Relaxed structures from a DFT study of an O vacancy in a stack of amorphous SiO2 between TiN(001) electrodes with 1.7 more O per nm²

They can include metastable forms and reference structures, such as a clean host or a free molecule. Learned potentials proposed many of the starting structures, and made any amorphous part.

A periodic cell (N65O91Si44Ti65), relaxed in r2SCAN:
265
Lattice="10.79 0 0 0 10.79 0 -0.142 -1.2255 29.3194" pbc="T T T"
N 3.238 2.683 0.042
N 4.904 5.154 0.03
N 2.398 6.878 0.024
Ti 4.427 7.307 0.045
N 4.004 9.321 0.038
N 1.553 0.199 0.108
Ti 3.631 0.554 0.088
N 5.744 1.021 0.111
Ti 7.833 1.379 0.125
N 9.932 1.851 0.088
Ti 9.582 3.95 0.083
N 0.779 4.339 0.051
N 9.037 6.025 0.141
N 6.588 7.695 0.106
N 10.689 8.51 0.133
N 8.25 10.168 0.054
Ti 1.193 2.272 0.191
Ti 2.823 4.751 0.152
Ti 8.649 8.11 0.208
Ti 10.291 10.594 0.219
N 3.667 0.608 2.14
N 5.343 3.108 2.111
N 2.836 4.77 2.132
Ti 4.941 5.173 2.124
N 6.984 5.587 2.115
N 4.479 7.247 2.133
Ti 4.045 9.323 2.149
N 6.14 9.743 2.141
Ti 1.601 0.143 2.201
Ti 5.736 1.032 2.155
N 7.808 1.456 2.153
Ti 9.875 1.889 2.192
N 1.186 2.273 2.158
Ti 3.311 2.684 2.151
N 9.461 3.934 2.157
Ti 0.724 4.382 2.183
Ti 9.045 5.976 2.183
N 0.34 6.425 2.151
Ti 2.417 6.891 2.163
Ti 6.529 7.643 2.18
N 8.64 8.085 2.187
Ti 10.766 8.474 2.219
N 1.997 8.912 2.156
Ti 8.204 10.178 2.2
N 10.296 10.574 2.195
Ti 7.388 3.525 2.266
Ti 3.679 0.611 4.223
Ti 2.835 4.769 4.244
Ti 6.962 5.609 4.24
N 1.593 0.188 4.29
N 5.731 1.021 4.272
Ti 7.803 1.417 4.289
N 9.889 1.857 4.316
Ti 1.183 2.269 4.295
N 3.251 2.684 4.255
Ti 5.301 3.108 4.311
N 7.398 3.526 4.276
Ti 9.492 3.94 4.289
N 0.763 4.356 4.281
N 4.906 5.18 4.258
N 9.054 6.009 4.296
Ti 0.346 6.43 4.284
N 2.407 6.848 4.282
Ti 4.48 7.253 4.28
N 6.556 7.672 4.29
Ti 8.636 8.081 4.317
N 10.723 8.485 4.301
N 4.071 9.33 4.284
Ti 6.155 9.73 4.287
N 8.219 10.147 4.303
Ti 10.289 10.559 4.293
Ti 1.997 8.911 4.363
Ti 3.231 2.669 6.342
N 10.298 -0.228 6.433
Ti 1.63 0.181 6.399
N 3.672 0.62 6.433
Ti 5.717 1.013 6.384
N 7.807 1.443 6.422
Ti 9.891 1.849 6.396
N 1.175 2.268 6.35
N 5.325 3.111 6.393
Ti 7.421 3.554 6.386
Ti 0.727 4.364 6.386
N 2.833 4.768 6.394
Ti 4.932 5.196 6.389
N 6.978 5.589 6.434
Ti 9.034 5.966 6.412
N 0.334 6.419 6.445
Ti 2.415 6.847 6.396
N 4.479 7.258 6.425
Ti 6.545 7.636 6.398
N 8.635 8.068 6.414
Ti 10.716 8.486 6.407
N 2.007 8.907 6.449
Ti 4.086 9.358 6.416
N 6.148 9.733 6.426
Ti 8.2 10.147 6.398
N 9.473 3.915 6.452
Ti 7.747 1.417 8.404
Ti 1.27 2.248 8.36
N 3.242 2.725 8.379
Ti 5.307 3.13 8.368
N 0.766 4.304 8.414
Ti 2.823 4.757 8.424
Ti 8.632 8.038 8.411
Ti 10.266 -0.322 8.476
N 1.619 0.185 8.477
N 5.751 1.043 8.523
N 7.384 3.517 8.508
N 4.894 5.185 8.533
N 9.04 5.993 8.53
N 2.428 6.827 8.514
Ti 4.468 7.238 8.455
N 6.552 7.637 8.452
Ti 2.001 8.935 8.473
N 4.065 9.38 8.502
N 8.228 10.147 8.492
Ti 9.457 4.009 8.566
Ti 0.361 6.422 8.649
N 10.699 8.47 8.555
Ti 6.154 9.741 8.602
Ti 3.718 0.696 8.733
Ti 6.941 5.599 8.754
N 9.867 1.779 8.856
O 1.191 2.145 10.418
O 0.468 6.025 10.48
O 6.252 9.494 10.454
O 10.448 0.02 10.631
O 3.672 1.481 10.59
Si 10.354 1.81 10.594
O 6.956 5.767 10.619
O 9.672 3.546 10.656
O 2.594 4.156 10.901
O 1.607 8.798 10.938
O 4.009 7.989 10.956
Si 2.604 2.495 11.213
Si 1.353 5.159 11.509
Si 5.343 8.812 11.545
Si 0.588 9.9 11.636
O 8.485 7.653 11.789
Si 7.201 6.623 11.939
Si 2.654 7.873 11.876
Si 10.32 3.692 12.213
O 2.212 6.364 12.23
O 10.313 2.029 12.269
O 1.539 0.078 12.45
O 6.007 7.603 12.382
O 4.888 9.988 12.552
O 10.519 9.052 12.672
O 2.457 2.374 12.85
Si 9.299 8.133 13.11
O 7.469 5.683 13.234
O 2.901 8.565 13.327
O 9.527 4.162 13.54
Si 2.015 1.02 13.659
O 9.82 6.761 13.818
Si 3.994 9.668 13.85
Si 8.816 5.499 14.096
O 8.439 8.987 14.189
O 3.273 0.242 14.344
O 0.881 1.214 14.792
O 4.952 9.031 14.972
O 8.472 5.487 15.673
Si 8.664 9.304 15.774
O 9.931 -0.462 15.974
Si 0.396 0.577 16.215
O 7.168 9.742 16.335
Si 5.604 9.204 16.437
O 9.17 7.94 16.478
Si 9.169 6.373 16.844
O 1.793 0.075 16.91
O 10.625 5.712 17.087
O 4.501 -0.647 17.212
O 10.547 1.714 17.158
O 5.649 7.747 17.172
Si 2.991 -0.509 17.848
O 2.375 8.807 18.173
O 8.429 6.286 18.271
O 1.944 6.113 18.406
Si 0.561 5.265 18.474
O 0.582 3.652 18.621
Si 10.552 2.244 18.68
Si 5.597 7.368 18.75
O 6.069 5.824 18.979
Si 2.543 7.474 19.058
O 3.276 0.421 19.163
O 9.004 2.328 19.203
O 4.107 7.319 19.343
O 6.335 8.639 19.484
O 0.545 1.188 19.625
O 6.921 0.57 19.717
O 10.479 5.744 19.767
Si 8.956 6.276 19.805
O 6.655 3.217 19.951
Si 7.701 1.961 20.122
Si 6.48 4.824 20.2
Si 6.388 -0.82 20.437
O 8.965 7.755 20.397
O 1.836 7.731 20.498
O 7.956 5.331 20.661
Si 3.486 0.313 20.78
O 10.16 -0.809 20.89
O 4.864 -0.562 21.004
Si 0.517 0.33 21.003
O 2.492 5.188 20.967
O 2.02 -0.241 21.291
O 5.322 5.066 21.298
Si 9.033 8.959 21.454
O 7.543 9.616 21.545
O 3.695 1.682 21.649
O 8.207 1.735 21.659
Si 2.015 6.626 21.659
Si 3.85 5.195 21.922
O 0.027 1.316 22.188
O 0.7 6.613 22.543
O 3.431 6.677 22.53
Si 9.364 1.681 22.801
O 9.526 8.401 22.893
O 3.673 4.014 22.973
Si 3.697 2.413 23.105
O 9.109 5.846 23.182
O 9.515 3.182 23.375
Si 10.2 7.019 23.415
O 7.095 4.086 23.714
O 5.149 2.147 23.832
O 2.335 2.083 23.936
Si 8.671 4.463 23.889
O 9.044 0.581 23.98
Si 6.124 3.151 24.649
O -0.049 7.207 24.928
O 1.784 9.199 25.045
O 3.877 0.124 25.103
Si 1.446 2.182 25.288
Si 9.703 0.225 25.448
O 0.32 1.036 25.442
O 9.069 4.719 25.427
O 0.68 3.578 25.522
O 5.14 4.146 25.477
O 4.146 8.233 25.526
O 6.293 6.586 25.578
O 7.137 2.411 25.669
Si 3.223 9.526 25.675
Si 0.554 8.425 25.817
O 10.107 9.498 25.866
Si 10.221 4.158 26.397
Si 5.801 5.257 26.43
Si 5.297 7.569 26.425
O 2.5 1.964 26.517
O 8.626 0.621 26.611
Si 3.744 0.917 26.562
Si 7.968 2.083 27.018
O 3.239 -0.566 27.231
O 4.997 1.573 27.249
O 9.401 2.951 27.21
O 4.645 6.194 27.231
O 1.216 7.968 27.215
O 6.889 4.615 27.378
O -0.002 5.223 27.417
O 5.997 8.598 27.388
N 7.384 2.114 28.655
Ti 1.722 7.717 29.041
Ti 5.114 1.837 29.162
Ti 6.841 4.486 29.281
Ti 0.195 5.231 29.279
Ti 6.069 8.524 29.29

A periodic cell (N65O91Si44Ti65), relaxed in r2SCAN:
265
Lattice="10.79 0 0 0 10.79 0 -0.142 -1.2255 29.3194" pbc="T T T"
N 3.227 2.687 0.042
N 4.895 5.161 0.031
N 2.388 6.881 0.025
Ti 4.421 7.309 0.046
N 3.997 9.326 0.039
N 1.542 0.205 0.107
Ti 3.621 0.56 0.09
N 5.737 1.024 0.111
Ti 7.82 1.379 0.124
N 9.921 1.856 0.098
Ti 9.575 3.953 0.088
N 0.77 4.343 0.054
N 9.026 6.028 0.143
N 6.576 7.698 0.104
N 10.679 8.514 0.13
N 8.241 10.173 0.052
Ti 1.19 2.276 0.194
Ti 2.812 4.756 0.154
Ti 8.638 8.117 0.208
Ti 10.281 10.599 0.218
N 3.658 0.614 2.145
N 5.332 3.113 2.114
N 9.45 3.939 2.146
N 2.827 4.775 2.135
Ti 4.932 5.178 2.127
N 6.973 5.592 2.116
N 4.469 7.252 2.131
Ti 4.036 9.33 2.149
N 6.131 9.749 2.142
Ti 1.593 0.149 2.201
Ti 5.725 1.034 2.156
N 7.798 1.462 2.152
Ti 9.867 1.892 2.203
N 1.177 2.278 2.161
Ti 3.303 2.688 2.151
Ti 0.715 4.389 2.186
Ti 9.035 5.982 2.189
N 0.33 6.431 2.15
Ti 2.408 6.897 2.163
Ti 6.519 7.65 2.18
N 8.63 8.09 2.186
Ti 10.756 8.478 2.215
N 1.987 8.918 2.154
Ti 8.192 10.184 2.197
N 10.286 10.579 2.194
Ti 7.375 3.53 2.267
Ti 3.668 0.62 4.23
Ti 2.824 4.773 4.248
N 1.585 0.195 4.292
N 5.719 1.027 4.274
Ti 7.787 1.423 4.297
N 9.879 1.865 4.314
Ti 1.183 2.276 4.306
N 3.241 2.691 4.261
Ti 5.288 3.113 4.311
N 7.389 3.532 4.282
Ti 9.48 3.953 4.26
N 0.749 4.362 4.289
N 4.894 5.186 4.257
Ti 6.951 5.613 4.25
N 9.043 6.013 4.296
Ti 0.336 6.434 4.291
N 2.397 6.854 4.278
Ti 4.47 7.259 4.275
N 6.545 7.679 4.287
Ti 8.627 8.09 4.31
N 10.713 8.488 4.296
N 4.062 9.337 4.284
Ti 6.147 9.738 4.288
N 8.208 10.154 4.3
Ti 10.28 10.558 4.298
Ti 1.986 8.919 4.358
Ti 9.873 1.877 6.347
N 10.287 -0.219 6.421
Ti 1.616 0.194 6.405
N 3.662 0.629 6.44
Ti 5.715 1.023 6.392
N 7.8 1.454 6.431
N 1.155 2.276 6.369
Ti 3.212 2.678 6.354
N 5.316 3.119 6.4
Ti 7.428 3.557 6.391
Ti 0.691 4.359 6.402
N 2.816 4.772 6.401
Ti 4.925 5.205 6.386
N 6.966 5.596 6.436
Ti 9.019 5.963 6.402
N 0.324 6.422 6.444
Ti 2.412 6.851 6.387
N 4.47 7.265 6.419
Ti 6.532 7.649 6.387
N 8.625 8.073 6.408
Ti 10.711 8.483 6.396
N 1.998 8.916 6.442
Ti 4.078 9.364 6.412
N 6.14 9.744 6.426
Ti 8.189 10.161 6.398
N 9.458 3.92 6.463
Ti 7.735 1.428 8.425
Ti 1.269 2.278 8.379
N 3.23 2.732 8.396
Ti 5.285 3.136 8.373
N 0.731 4.305 8.442
Ti 2.828 4.77 8.422
N 6.54 7.656 8.436
Ti 8.617 8.054 8.4
Ti 10.259 10.435 8.439
N 1.596 0.19 8.484
N 5.748 1.051 8.532
N 7.377 3.535 8.512
N 4.875 5.194 8.533
N 9.026 6.024 8.523
N 2.431 6.84 8.49
Ti 4.457 7.252 8.453
N 10.695 8.477 8.542
Ti 2.006 8.939 8.459
N 4.057 9.382 8.512
N 8.222 10.154 8.497
Ti 0.358 6.44 8.64
Ti 6.154 9.745 8.603
Ti 3.715 0.696 8.723
Ti 6.906 5.626 8.742
Ti 9.399 4.082 8.786
N 9.826 1.783 9.02
O 1.202 2.067 10.474
O 0.589 6.104 10.46
O 6.272 9.479 10.456
O 3.691 1.461 10.605
Si 10.458 1.49 10.586
O 6.885 5.825 10.605
O 10.491 -0.183 10.678
O 9.389 4.18 10.687
O 2.589 4.109 10.908
O 4.082 7.901 10.978
O 1.701 8.728 10.967
Si 2.624 2.462 11.24
Si 1.356 5.134 11.495
Si 5.385 8.788 11.558
Si 0.662 9.75 11.704
O 8.541 7.592 11.808
Si 7.222 6.604 11.949
Si 2.728 7.775 11.9
O 10.027 2.131 12.004
Si 10.164 3.801 12.057
O 2.261 6.281 12.275
O 6.083 7.635 12.442
O 1.481 0.068 12.483
O 4.881 9.968 12.541
O 10.623 8.894 12.743
O 2.454 2.336 12.875
Si 9.334 8.05 13.149
O 7.471 5.626 13.221
O 2.941 8.505 13.34
O 9.542 4.106 13.533
Si 2.023 0.986 13.688
O 9.813 6.682 13.876
Si 4.016 9.629 13.853
Si 8.802 5.416 14.109
O 8.484 8.962 14.188
O 3.271 0.189 14.354
O 0.873 1.19 14.803
O 4.986 9.014 14.973
O 8.442 5.413 15.686
Si 8.682 9.262 15.781
O 9.952 -0.511 15.998
Si 0.4 0.549 16.232
O 7.189 9.709 16.339
Si 5.622 9.179 16.444
O 9.165 7.882 16.469
Si 9.151 6.315 16.841
O 1.808 0.064 16.916
O 10.607 5.655 17.084
O 4.513 -0.673 17.215
O 10.541 1.684 17.168
O 5.659 7.721 17.175
Si 3.001 -0.535 17.852
O 2.377 8.781 18.158
O 8.42 6.253 18.274
O 1.929 6.089 18.395
Si 0.552 5.233 18.474
O 0.584 3.62 18.633
Si 10.549 2.215 18.689
Si 5.592 7.34 18.753
O 6.064 5.797 18.982
Si 2.534 7.448 19.047
O 3.28 0.387 19.173
O 9.001 2.299 19.212
O 4.098 7.285 19.331
O 6.322 8.612 19.493
O 0.544 1.159 19.632
O 6.913 0.543 19.722
O 10.472 5.716 19.766
Si 8.948 6.248 19.807
O 6.649 3.19 19.949
Si 7.694 1.934 20.127
Si 6.474 4.796 20.202
Si 6.38 -0.845 20.445
O 8.959 7.726 20.401
O 1.83 7.712 20.486
O 7.949 5.303 20.666
Si 3.482 0.287 20.792
O 10.155 -0.837 20.889
O 4.86 -0.586 21.02
Si 0.512 0.303 21.01
O 2.483 5.173 20.964
O 2.015 -0.266 21.3
O 5.311 5.033 21.297
Si 9.027 8.934 21.454
O 7.538 9.591 21.549
O 3.688 1.658 21.658
O 8.195 1.711 21.665
Si 2.013 6.615 21.654
Si 3.841 5.176 21.919
O 0.015 1.288 22.193
O 0.704 6.614 22.545
O 3.432 6.663 22.519
Si 9.354 1.66 22.807
O 9.518 8.384 22.897
O 3.653 3.999 22.972
Si 3.686 2.398 23.111
O 9.118 5.826 23.178
O 9.508 3.162 23.377
Si 10.2 7.006 23.418
O 7.09 4.076 23.711
O 5.14 2.143 23.838
O 2.322 2.069 23.941
Si 8.668 4.448 23.887
O 9.031 0.566 23.989
Si 6.117 3.148 24.651
O -0.052 7.2 24.932
O 1.772 9.202 25.049
O 3.869 0.123 25.107
Si 1.435 2.174 25.293
O 0.307 1.03 25.45
O 9.061 4.71 25.425
Si 9.691 0.216 25.458
O 0.672 3.572 25.524
O 5.134 4.147 25.473
O 4.134 8.232 25.526
O 6.284 6.588 25.575
O 7.13 2.409 25.672
Si 3.213 9.526 25.679
Si 0.547 8.421 25.821
O 10.096 9.489 25.876
Si 10.213 4.152 26.398
Si 5.793 5.259 26.427
Si 5.287 7.571 26.423
O 2.489 1.958 26.522
O 8.614 0.615 26.62
Si 3.737 0.916 26.567
Si 7.959 2.081 27.022
O 3.232 -0.568 27.235
O 9.393 2.948 27.213
O 4.637 6.194 27.229
O 1.213 7.965 27.218
O 4.989 1.576 27.253
O 6.881 4.619 27.376
O -0.014 5.221 27.416
O 5.987 8.6 27.386
N 7.375 2.117 28.658
Ti 1.713 7.72 29.046
Ti 5.104 1.843 29.17
Ti 6.831 4.492 29.278
Ti 0.186 5.238 29.277
Ti 6.056 8.528 29.288

A periodic cell (N65O91Si44Ti65, net moment 0.3 μB), relaxed in HSE06:
265
Lattice="10.79 0 0 0 10.79 0 -0.142 -1.2255 29.3194" pbc="T T T"
Ti 6.994 5.774 0.005
Ti 0.327 6.467 0.016
Ti 6.239 9.735 0.024
N 1.534 0.195 0.141
Ti 3.625 0.544 0.142
N 5.745 1.022 0.146
N 9.928 1.856 0.149
N 3.223 2.677 0.057
Ti 9.604 3.909 0.121
N 0.77 4.326 0.091
N 4.887 5.152 0.073
N 2.382 6.898 0.052
Ti 4.361 7.318 0.077
N 6.589 7.701 0.143
N 3.965 9.313 0.065
N 8.251 10.177 0.06
Ti 7.787 1.358 0.16
Ti 1.219 2.282 0.232
Ti 2.803 4.733 0.202
N 9.014 6.031 0.175
Ti 8.649 8.148 0.248
N 10.684 8.515 0.165
Ti 10.265 10.604 0.278
N 5.329 3.111 2.138
N 9.442 3.936 2.144
Ti 4.954 5.176 2.147
N 6.975 5.592 2.115
N 4.473 7.241 2.134
Ti 1.619 0.124 2.223
N 3.664 0.615 2.155
Ti 5.702 1.028 2.171
N 7.793 1.461 2.172
N 1.177 2.274 2.174
Ti 3.306 2.689 2.163
Ti 0.689 4.393 2.217
N 2.824 4.771 2.154
Ti 9.019 5.963 2.217
N 0.325 6.423 2.157
Ti 2.413 6.906 2.201
Ti 6.506 7.63 2.215
N 8.634 8.089 2.204
Ti -0.008 8.474 2.249
N 1.982 8.914 2.182
Ti 4.019 9.326 2.175
N 6.127 9.745 2.154
Ti 8.188 10.193 2.211
N 10.286 10.581 2.219
Ti 9.868 1.909 2.25
Ti 7.378 3.529 2.29
Ti 3.684 0.629 4.19
Ti 9.5 3.936 4.238
Ti 2.824 4.742 4.224
N 4.891 5.186 4.247
Ti 6.949 5.625 4.235
N 1.581 0.196 4.295
N 5.717 1.02 4.272
Ti 7.772 1.39 4.319
N 9.881 1.861 4.317
Ti 1.223 2.272 4.341
N 3.241 2.678 4.267
Ti 5.252 3.125 4.325
N 7.39 3.53 4.284
N 0.751 4.358 4.299
N 9.05 6.012 4.295
Ti 0.341 6.447 4.271
N 2.389 6.861 4.284
Ti 4.447 7.244 4.272
N 6.54 7.68 4.285
Ti 8.629 8.127 4.338
N 10.715 8.486 4.294
N 4.061 9.334 4.29
Ti 6.183 9.718 4.264
N 8.208 10.156 4.31
Ti 10.247 10.539 4.275
Ti 1.972 8.943 4.4
Ti 9.85 1.882 6.321
Ti 3.207 2.652 6.345
N 10.278 -0.22 6.426
Ti 1.64 0.178 6.386
N 3.668 0.638 6.428
Ti 5.733 1.032 6.391
N 7.793 1.451 6.406
N 1.146 2.272 6.362
N 5.32 3.113 6.376
Ti 7.45 3.558 6.364
Ti 0.664 4.368 6.384
N 2.817 4.764 6.395
Ti 4.949 5.186 6.359
N 6.964 5.597 6.43
Ti 8.999 5.944 6.362
N 0.326 6.419 6.434
Ti 2.432 6.872 6.351
N 4.472 7.256 6.399
Ti 6.515 7.641 6.359
N 8.625 8.065 6.386
Ti 10.726 8.479 6.377
N 2 8.911 6.434
Ti 4.066 9.374 6.387
N 6.146 9.742 6.412
Ti 8.173 10.156 6.387
N 9.463 3.917 6.45
Ti 1.303 2.258 8.342
Ti 5.267 3.154 8.333
Ti 7.736 1.409 8.384
N 3.246 2.734 8.388
N 0.733 4.3 8.396
Ti 2.833 4.758 8.377
N 2.44 6.836 8.438
Ti 4.463 7.208 8.397
N 6.531 7.657 8.404
Ti 8.623 8.066 8.354
Ti 2.006 8.965 8.403
Ti 10.233 10.416 8.425
N 1.597 0.187 8.461
N 5.744 1.044 8.51
N 7.391 3.539 8.47
N 4.878 5.203 8.509
N 9.035 6.015 8.485
N 10.697 8.476 8.526
N 4.059 9.383 8.47
N 8.215 10.151 8.484
Ti 0.365 6.453 8.602
Ti 6.144 9.718 8.584
Ti 3.744 0.725 8.721
Ti 6.915 5.637 8.705
Ti 9.398 4.108 8.762
N 9.819 1.778 8.987
O 1.198 2.082 10.442
O 0.627 6.087 10.403
O 6.226 9.465 10.427
Si 10.456 1.502 10.548
O 10.493 -0.168 10.649
O 3.677 1.452 10.587
O 9.402 4.181 10.636
O 6.908 5.837 10.561
O 2.6 4.102 10.906
O 4.032 7.917 10.975
O 1.65 8.711 11.002
Si 2.616 2.457 11.224
Si 1.365 5.13 11.466
Si 5.349 8.779 11.538
Si 0.633 9.764 11.705
O 8.504 7.625 11.804
Si 7.207 6.608 11.917
Si 2.697 7.777 11.913
O 10.017 2.145 11.962
Si 10.168 3.809 12.013
O 2.235 6.278 12.276
O 6.043 7.609 12.399
O 1.471 0.071 12.474
O 4.876 9.956 12.536
O 10.55 8.964 12.748
O 2.448 2.327 12.857
Si 9.287 8.085 13.145
O 7.461 5.63 13.187
O 2.934 8.499 13.352
O 9.543 4.137 13.48
Si 2.018 0.983 13.679
Si 4.012 9.626 13.849
O 9.785 6.714 13.85
Si 8.795 5.434 14.072
O 8.439 8.979 14.197
O 3.269 0.189 14.336
O 0.875 1.179 14.8
O 4.984 9.028 14.972
O 8.45 5.418 15.651
Si 8.664 9.276 15.783
O 9.939 -0.505 15.995
Si 0.394 0.545 16.228
Si 5.612 9.196 16.445
O 7.177 9.728 16.351
O 9.149 7.891 16.456
Si 9.151 6.321 16.809
O 1.797 0.061 16.92
O 10.612 5.676 17.053
O 4.496 -0.664 17.21
O 10.539 1.683 17.159
O 5.651 7.739 17.172
Si 2.993 -0.526 17.859
O 8.419 6.239 18.238
O 2.368 8.795 18.177
Si 0.546 5.246 18.444
O 1.924 6.099 18.382
O 0.566 3.634 18.603
Si 10.542 2.225 18.674
Si 5.585 7.357 18.747
O 6.067 5.82 18.978
Si 2.529 7.451 19.045
O 3.285 0.397 19.176
O 8.995 2.3 19.192
O 4.091 7.288 19.316
O 6.306 8.631 19.487
O 0.539 1.181 19.626
O 6.91 0.563 19.731
O 10.468 5.731 19.732
Si 8.949 6.268 19.768
O 6.665 3.216 19.943
Si 7.697 1.952 20.12
Si 6.485 4.821 20.194
O 8.966 7.756 20.336
Si 6.382 -0.832 20.442
O 1.835 7.696 20.491
O 7.956 5.341 20.648
Si 3.489 0.3 20.795
O 10.166 -0.824 20.884
O 4.865 -0.574 21.02
Si 0.513 0.322 21
O 2.508 5.164 20.962
O 2.016 -0.244 21.291
O 5.331 5.054 21.294
Si 9.038 8.934 21.422
O 7.55 9.591 21.528
O 3.705 1.654 21.683
O 8.21 1.738 21.654
Si 2.021 6.596 21.652
Si 3.862 5.177 21.918
O 0.019 1.305 22.181
O 0.707 6.574 22.534
O 3.434 6.655 22.52
Si 9.362 1.675 22.799
O 9.529 8.355 22.849
O 3.691 4 22.97
Si 3.714 2.404 23.129
O 9.121 5.819 23.216
O 9.517 3.165 23.389
Si 10.213 6.995 23.406
O 7.111 4.072 23.767
O 5.161 2.151 23.865
Si 8.686 4.442 23.929
O 9.038 0.574 23.971
O 2.356 2.091 23.968
Si 6.131 3.146 24.695
O -0.024 7.216 24.909
O 1.81 9.194 25.077
O 3.896 0.121 25.154
Si 1.454 2.173 25.309
Si 9.708 0.224 25.431
O 0.321 1.034 25.415
O 5.144 4.146 25.51
O 9.094 4.694 25.463
O 0.693 3.565 25.57
O 6.294 6.578 25.638
O 4.164 8.229 25.566
O 7.131 2.405 25.724
Si 3.245 9.522 25.714
Si 0.559 8.43 25.811
O 10.114 9.497 25.833
Si 10.235 4.138 26.446
O 2.482 1.931 26.549
Si 5.791 5.25 26.476
Si 5.301 7.564 26.479
O 8.651 0.617 26.606
Si 3.739 0.906 26.613
Si 7.981 2.059 27.054
O 1.181 7.97 27.229
O 3.242 -0.581 27.269
O 4.976 1.579 27.306
O 9.409 2.936 27.257
O 4.638 6.189 27.275
O 6.867 4.608 27.433
O 5.994 8.585 27.446
O 0.001 5.194 27.475
N 7.406 2.063 28.686
Ti 1.682 7.727 29.028
Ti 5.07 1.852 29.21
